Relaxed structures from a DFT study of In on Ru's site at the coherent twin boundary on (10-11) in Ru (P63/mmc)

They can include metastable forms and reference structures, such as a clean host or a free molecule. Learned potentials proposed many of the starting structures, and made any amorphous part.

A guest at one site (InRu251), relaxed in r2SCAN:
252
Lattice="0 -9.7272 0 9.465 4.8636 0 0 0 37.0777" pbc="T T T"
Ru 0.005 -4.653 0.806
Ru 5.403 -4.653 0.806
Ru 8.107 -4.656 0.798
Ru 2.704 -4.563 0.811
Ru 1.322 0.148 0.784
Ru 4.086 0.148 0.784
Ru 6.766 0.208 0.798
In 2.704 -7.264 1.143
Ru 1.342 -2.404 1.148
Ru 4.067 -2.404 1.148
Ru 6.769 -2.41 1.149
Ru 9.404 -2.401 1.139
Ru 5.47 2.463 1.139
Ru 8.105 2.454 1.149
Ru 6.766 -5.76 2.861
Ru 1.323 -5.716 2.91
Ru 4.085 -5.716 2.91
Ru 0.001 -0.921 2.853
Ru 2.704 -0.9 2.853
Ru 5.408 -0.921 2.853
Ru 8.107 -0.897 2.861
Ru 2.704 -3.529 3.202
Ru 5.418 -3.513 3.212
Ru 8.121 -3.523 3.202
Ru 6.753 1.34 3.202
Ru 9.455 1.35 3.212
Ru 1.329 -8.411 3.258
Ru 4.08 1.316 3.258
Ru 2.704 -6.896 4.926
Ru 5.41 -6.897 4.938
Ru 1.351 -2.037 4.932
Ru 4.058 -2.037 4.932
Ru 6.763 -2.036 4.935
Ru 9.463 -2.034 4.938
Ru 8.111 2.828 4.935
Ru 0.001 -9.51 5.242
Ru 2.704 0.198 5.242
Ru 5.408 0.217 5.242
Ru 6.76 -4.657 5.253
Ru 1.348 -4.644 5.268
Ru 4.06 -4.644 5.268
Ru 8.113 0.207 5.253
Ru 2.704 -3.17 6.95
Ru 1.352 -8.024 6.954
Ru 5.41 -3.163 6.952
Ru 8.11 -3.168 6.952
Ru 4.057 1.703 6.954
Ru 6.763 1.696 6.952
Ru 9.463 1.7 6.952
Ru 2.704 -5.756 7.333
Ru 5.411 -5.742 7.342
Ru 1.35 -0.872 7.346
Ru 4.058 -0.872 7.346
Ru 6.763 -0.878 7.346
Ru 9.462 -0.879 7.342
Ru 8.111 3.986 7.346
Ru 0 -9.178 9.224
Ru 1.352 -6.938 9.228
Ru 4.056 -6.938 9.228
Ru 1.353 -4.313 9.23
Ru 4.056 -4.313 9.23
Ru 6.76 -4.314 9.228
Ru 0 -2.073 9.226
Ru 2.704 -2.073 9.224
Ru 5.409 -2.073 9.226
Ru 8.113 -2.076 9.227
Ru 2.704 0.548 9.223
Ru 5.408 0.549 9.224
Ru 8.113 0.549 9.228
Ru 6.761 2.788 9.227
Ru 0 -5.745 11.112
Ru 2.704 -5.743 11.109
Ru 5.409 -5.745 11.112
Ru 1.353 -0.882 11.113
Ru 4.056 -0.882 11.113
Ru 6.761 -0.882 11.112
Ru 8.113 3.981 11.112
Ru 1.352 -8.031 11.503
Ru 0.001 -3.167 11.5
Ru 2.704 -3.166 11.5
Ru 5.408 -3.167 11.5
Ru 8.113 -3.167 11.502
Ru 4.057 1.696 11.503
Ru 6.76 1.696 11.502
Ru 0 -9.521 13.199
Ru 1.352 -4.658 13.2
Ru 4.056 -4.658 13.2
Ru 6.76 -4.659 13.199
Ru 2.704 0.206 13.198
Ru 5.409 0.206 13.199
Ru 8.113 0.205 13.199
Ru 0 -6.905 13.52
Ru 2.704 -6.905 13.519
Ru 5.408 -6.905 13.52
Ru 1.352 -2.041 13.52
Ru 4.057 -2.041 13.52
Ru 6.761 -2.041 13.52
Ru 8.113 2.822 13.52
Ru 1.352 -8.391 15.239
Ru 0 -3.528 15.239
Ru 2.704 -3.527 15.238
Ru 5.408 -3.528 15.239
Ru 8.113 -3.528 15.239
Ru 4.057 1.336 15.239
Ru 6.761 1.336 15.239
Ru 1.352 -5.77 15.585
Ru 4.057 -5.77 15.585
Ru 6.761 -5.769 15.585
Ru 0 -0.906 15.585
Ru 2.704 -0.906 15.584
Ru 5.408 -0.906 15.585
Ru 8.113 -0.906 15.585
Ru 0 -7.265 17.29
Ru 2.704 -7.265 17.29
Ru 1.352 -2.402 17.29
Ru 4.057 -2.402 17.29
Ru 6.761 -2.402 17.29
Ru 5.408 2.462 17.29
Ru 8.113 2.462 17.29
Ru 0 -4.646 17.631
Ru 2.704 -4.646 17.631
Ru 5.409 -4.646 17.631
Ru 8.113 -4.646 17.631
Ru 1.352 0.217 17.632
Ru 4.056 0.217 17.632
Ru 6.761 0.217 17.631
Ru 1.352 -6.137 19.343
Ru 4.057 -6.137 19.343
Ru 6.761 -6.137 19.343
Ru 0 -1.274 19.343
Ru 2.704 -1.274 19.343
Ru 5.408 -1.274 19.343
Ru 8.113 -1.274 19.343
Ru 0 -8.382 19.684
Ru 1.352 -3.518 19.684
Ru 4.056 -3.518 19.684
Ru 6.761 -3.518 19.684
Ru 2.704 1.345 19.684
Ru 5.408 1.345 19.684
Ru 8.113 1.345 19.684
Ru 0 -5.014 21.389
Ru 2.704 -5.014 21.389
Ru 5.409 -5.014 21.389
Ru 8.113 -5.014 21.389
Ru 1.352 -0.151 21.39
Ru 4.056 -0.151 21.39
Ru 6.761 -0.15 21.389
Ru 1.352 -7.256 21.736
Ru 4.056 -7.256 21.736
Ru 0 -2.393 21.736
Ru 2.704 -2.393 21.735
Ru 5.409 -2.393 21.736
Ru 8.113 -2.393 21.736
Ru 6.761 2.471 21.736
Ru 0 -8.743 23.455
Ru 1.352 -3.879 23.455
Ru 4.056 -3.879 23.455
Ru 6.761 -3.879 23.455
Ru 2.704 0.984 23.455
Ru 5.408 0.984 23.455
Ru 8.113 0.984 23.455
Ru 0 -6.126 23.775
Ru 2.704 -6.126 23.775
Ru 5.409 -6.126 23.775
Ru 1.352 -1.262 23.776
Ru 4.056 -1.262 23.776
Ru 6.761 -1.262 23.775
Ru 8.112 3.602 23.775
Ru 1.353 -7.616 25.473
Ru 4.056 -7.616 25.473
Ru -0.001 -2.753 25.472
Ru 2.704 -2.752 25.473
Ru 5.409 -2.753 25.472
Ru 8.113 -2.753 25.473
Ru 6.76 2.111 25.473
Ru 1.352 -5.038 25.863
Ru 4.056 -5.038 25.863
Ru 6.761 -5.038 25.863
Ru 0 -0.176 25.863
Ru 2.704 -0.175 25.863
Ru 5.408 -0.176 25.863
Ru 8.112 -0.175 25.863
Ru 1.352 -8.71 27.748
Ru -0.001 -6.47 27.749
Ru 2.704 -6.469 27.747
Ru 5.409 -6.47 27.749
Ru 0 -3.845 27.748
Ru 2.704 -3.846 27.747
Ru 5.408 -3.845 27.748
Ru 8.112 -3.846 27.747
Ru 1.353 -1.606 27.747
Ru 4.056 -1.606 27.747
Ru 6.761 -1.605 27.746
Ru 4.057 1.018 27.748
Ru 6.761 1.018 27.747
Ru 8.113 3.258 27.746
Ru 1.351 -5.041 29.632
Ru 4.057 -5.041 29.632
Ru 6.761 -5.042 29.632
Ru 0 -0.176 29.633
Ru 2.704 -0.179 29.632
Ru 5.408 -0.176 29.633
Ru 8.112 -0.178 29.632
Ru 1.351 -7.618 30.023
Ru 4.057 -7.618 30.023
Ru 0.001 -2.757 30.025
Ru 2.704 -2.758 30.022
Ru 5.408 -2.757 30.025
Ru 8.112 -2.753 30.021
Ru 6.762 2.111 30.021
Ru 2.704 -6.131 31.72
Ru 5.411 -6.127 31.721
Ru 1.352 -1.268 31.717
Ru 4.056 -1.268 31.717
Ru 6.762 -1.267 31.723
Ru 9.462 -1.264 31.721
Ru 8.111 3.597 31.723
Ru 1.35 -3.887 32.037
Ru 4.058 -3.887 32.037
Ru 6.761 -3.881 32.04
Ru 9.462 -3.884 32.04
Ru 2.704 0.986 32.043
Ru 5.412 0.98 32.04
Ru 8.113 0.983 32.04
Ru 1.348 -7.271 33.753
Ru 4.06 -7.271 33.753
Ru 2.704 -2.398 33.76
Ru 5.411 -2.394 33.765
Ru 8.11 -2.398 33.762
Ru 6.763 2.465 33.762
Ru 9.462 2.47 33.765
Ru 0.01 -5.025 34.114
Ru 2.704 -5.011 34.121
Ru 5.399 -5.025 34.114
Ru 8.115 -5.014 34.109
Ru 1.34 -0.166 34.095
Ru 4.068 -0.166 34.095
Ru 6.758 -0.151 34.109
Ru 0.004 -8.39 35.823
Ru 1.347 -3.517 35.823
Ru 4.062 -3.517 35.823
Ru 6.762 -3.526 35.82
Ru 2.704 1.294 35.753
Ru 5.405 1.337 35.823
Ru 8.111 1.338 35.82
Ru 1.318 -6.123 36.115
Ru 4.091 -6.123 36.115
Ru 6.756 -6.146 36.16
Ru 2.704 -1.272 36.166
Ru 5.417 -1.287 36.15
Ru 8.118 -1.282 36.16
Ru 9.457 3.576 36.15

A guest at one site (InRu251), relaxed in r2SCAN:
252
Lattice="0 -9.7272 0 9.465 4.8636 0 0 0 37.0777" pbc="T T T"
Ru 8.053 -4.65 0.81
Ru 2.715 -4.647 0.801
Ru 5.416 -4.641 0.801
In 1.352 0.214 0.804
Ru 4.116 0.213 0.81
Ru 6.753 0.223 0.801
Ru 9.455 0.217 0.801
Ru 1.352 -2.485 1.139
Ru 4.051 -2.398 1.144
Ru 8.118 2.466 1.144
Ru 2.734 -7.199 1.166
Ru 6.756 -2.394 1.151
Ru 9.436 -2.335 1.166
Ru 5.413 2.469 1.151
Ru 1.352 -5.774 2.854
Ru 4.065 -5.759 2.87
Ru 6.765 -5.764 2.86
Ru 2.739 -0.924 2.908
Ru 5.405 -0.9 2.86
Ru 8.104 -0.896 2.87
Ru 9.43 3.939 2.908
Ru 2.709 -3.531 3.203
Ru 5.41 -3.522 3.207
Ru 8.117 -3.524 3.204
Ru 4.052 1.34 3.204
Ru 6.759 1.341 3.207
Ru 9.46 1.332 3.203
Ru 1.352 -8.342 3.274
Ru 2.717 -6.891 4.945
Ru 5.404 -6.906 4.931
Ru 1.352 -2.048 4.919
Ru 4.045 -2.032 4.925
Ru 6.765 -2.042 4.931
Ru 9.452 -2.028 4.945
Ru 8.124 2.832 4.925
Ru 4.06 -4.659 5.249
Ru 8.11 0.205 5.249
Ru 1.352 -4.657 5.254
Ru 6.757 -4.656 5.251
Ru 9.462 -4.646 5.26
Ru 2.707 0.218 5.26
Ru 5.412 0.208 5.251
Ru 1.352 -8.033 6.951
Ru 2.706 -3.163 6.956
Ru 5.408 -3.169 6.952
Ru 8.109 -3.166 6.951
Ru 4.06 1.697 6.951
Ru 6.761 1.695 6.952
Ru 9.463 1.701 6.956
Ru 0 -5.74 7.344
Ru 2.704 -5.74 7.344
Ru 5.41 -5.744 7.339
Ru 1.352 -0.879 7.344
Ru 4.059 -0.884 7.34
Ru 6.759 -0.88 7.339
Ru 8.11 3.979 7.34
Ru 0.001 -9.177 9.227
Ru 1.352 -6.936 9.225
Ru 4.056 -6.939 9.226
Ru 1.352 -4.312 9.229
Ru 4.056 -4.313 9.221
Ru 6.76 -4.316 9.229
Ru -0.001 -2.073 9.227
Ru 2.705 -2.073 9.227
Ru 5.411 -2.074 9.226
Ru 8.113 -2.075 9.226
Ru 2.703 0.55 9.227
Ru 5.41 0.548 9.229
Ru 8.113 0.551 9.221
Ru 6.759 2.789 9.226
Ru 0 -5.746 11.113
Ru 2.704 -5.746 11.113
Ru 5.408 -5.746 11.112
Ru 1.352 -0.881 11.111
Ru 4.057 -0.88 11.11
Ru 6.761 -0.882 11.112
Ru 8.112 3.984 11.11
Ru 1.352 -8.031 11.501
Ru 0 -3.168 11.501
Ru 2.704 -3.168 11.501
Ru 5.408 -3.169 11.501
Ru 8.112 -3.166 11.502
Ru 4.057 1.698 11.502
Ru 6.761 1.695 11.501
Ru 0 -9.522 13.199
Ru 1.352 -4.658 13.199
Ru 4.056 -4.658 13.198
Ru 6.76 -4.658 13.199
Ru 2.704 0.206 13.199
Ru 5.409 0.205 13.199
Ru 8.113 0.206 13.198
Ru 0 -6.904 13.519
Ru 2.704 -6.904 13.519
Ru 5.409 -6.905 13.52
Ru 1.352 -2.041 13.519
Ru 4.057 -2.041 13.519
Ru 6.761 -2.041 13.52
Ru 8.113 2.823 13.519
Ru 1.352 -8.391 15.239
Ru 0 -3.527 15.238
Ru 2.704 -3.527 15.238
Ru 5.409 -3.528 15.239
Ru 8.113 -3.527 15.238
Ru 4.056 1.336 15.238
Ru 6.76 1.336 15.239
Ru 1.352 -5.77 15.585
Ru 4.057 -5.77 15.585
Ru 6.761 -5.77 15.585
Ru 0 -0.906 15.585
Ru 2.704 -0.906 15.585
Ru 5.409 -0.906 15.585
Ru 8.113 -0.906 15.585
Ru 0 -7.266 17.29
Ru 2.704 -7.266 17.29
Ru 1.352 -2.402 17.29
Ru 4.056 -2.401 17.29
Ru 6.761 -2.402 17.29
Ru 5.409 2.462 17.29
Ru 8.113 2.462 17.29
Ru 0 -4.646 17.631
Ru 2.704 -4.646 17.631
Ru 5.408 -4.646 17.631
Ru 8.113 -4.646 17.631
Ru 1.352 0.217 17.631
Ru 4.056 0.217 17.631
Ru 6.761 0.217 17.631
Ru 1.352 -6.137 19.343
Ru 4.056 -6.137 19.343
Ru 6.761 -6.138 19.343
Ru 0 -1.274 19.343
Ru 2.704 -1.274 19.343
Ru 5.409 -1.274 19.343
Ru 8.113 -1.274 19.343
Ru 0 -8.382 19.684
Ru 1.352 -3.518 19.684
Ru 4.056 -3.519 19.684
Ru 6.761 -3.518 19.684
Ru 2.704 1.345 19.684
Ru 5.409 1.345 19.684
Ru 8.113 1.345 19.684
Ru 0 -5.014 21.389
Ru 2.704 -5.014 21.389
Ru 5.409 -5.014 21.389
Ru 8.113 -5.014 21.389
Ru 1.352 -0.151 21.39
Ru 4.056 -0.15 21.389
Ru 6.761 -0.151 21.389
Ru 1.352 -7.256 21.736
Ru 4.056 -7.257 21.736
Ru 0 -2.393 21.735
Ru 2.704 -2.393 21.735
Ru 5.409 -2.393 21.735
Ru 8.113 -2.393 21.736
Ru 6.761 2.471 21.735
Ru 0 -8.743 23.455
Ru 1.352 -3.879 23.454
Ru 4.056 -3.879 23.455
Ru 6.761 -3.879 23.454
Ru 2.704 0.984 23.455
Ru 5.409 0.984 23.454
Ru 8.113 0.984 23.455
Ru 0 -6.126 23.775
Ru 2.704 -6.126 23.775
Ru 5.408 -6.126 23.775
Ru 1.352 -1.262 23.776
Ru 4.056 -1.263 23.775
Ru 6.761 -1.262 23.775
Ru 8.113 3.601 23.775
Ru 1.352 -7.616 25.473
Ru 4.056 -7.617 25.473
Ru 0 -2.753 25.473
Ru 2.705 -2.753 25.473
Ru 5.408 -2.753 25.473
Ru 8.113 -2.754 25.473
Ru 6.761 2.111 25.473
Ru 1.352 -5.038 25.863
Ru 4.056 -5.039 25.863
Ru 6.76 -5.039 25.862
Ru 0 -0.176 25.862
Ru 2.704 -0.176 25.862
Ru 5.409 -0.176 25.862
Ru 8.113 -0.176 25.863
Ru 1.352 -8.709 27.748
Ru -0.001 -6.47 27.748
Ru 2.705 -6.47 27.748
Ru 5.408 -6.469 27.747
Ru 0 -3.846 27.747
Ru 2.704 -3.846 27.747
Ru 5.408 -3.846 27.747
Ru 8.113 -3.847 27.748
Ru 1.352 -1.605 27.749
Ru 4.056 -1.607 27.745
Ru 6.761 -1.606 27.747
Ru 4.057 1.017 27.748
Ru 6.761 1.018 27.747
Ru 8.113 3.257 27.745
Ru 1.352 -5.041 29.634
Ru 4.056 -5.042 29.633
Ru 6.76 -5.04 29.631
Ru 0.001 -0.177 29.632
Ru 2.704 -0.177 29.632
Ru 5.409 -0.176 29.631
Ru 8.114 -0.179 29.633
Ru 1.352 -7.617 30.024
Ru 4.056 -7.619 30.023
Ru 0.001 -2.755 30.023
Ru 2.703 -2.755 30.023
Ru 5.41 -2.756 30.022
Ru 8.113 -2.756 30.023
Ru 6.76 2.107 30.022
Ru 2.706 -6.134 31.717
Ru 5.409 -6.13 31.717
Ru 1.352 -1.259 31.727
Ru 4.059 -1.268 31.72
Ru 6.76 -1.266 31.717
Ru 9.463 -1.271 31.717
Ru 8.11 3.595 31.72
Ru 1.352 -3.879 32.042
Ru 4.057 -3.886 32.039
Ru 6.759 -3.882 32.04
Ru 9.464 -3.889 32.039
Ru 2.705 0.975 32.039
Ru 5.41 0.981 32.04
Ru 8.112 0.977 32.039
Ru 2.708 -2.407 33.745
Ru 9.461 2.456 33.745
Ru 1.352 -7.251 33.771
Ru 4.055 -7.27 33.771
Ru 5.407 -2.397 33.76
Ru 8.115 -2.407 33.771
Ru 6.762 2.467 33.76
Ru 2.706 -5.019 34.108
Ru 5.41 -5.021 34.106
Ru 8.111 -5.023 34.102
Ru 1.352 -0.162 34.114
Ru 4.058 -0.16 34.102
Ru 6.759 -0.158 34.106
Ru 9.463 -0.155 34.108
Ru 1.352 -3.521 35.825
Ru 4.066 -3.534 35.815
Ru 6.77 -3.525 35.824
Ru 9.44 -3.501 35.768
Ru 5.399 1.339 35.824
Ru 8.103 1.329 35.815
Ru 2.73 1.362 35.768
Ru 2.733 -1.333 36.112
Ru 9.436 3.531 36.112
Ru 1.352 -6.147 36.168
Ru 4.056 -6.125 36.168
Ru 6.755 -6.15 36.16
Ru 5.415 -1.286 36.16
Ru 8.114 -1.262 36.168
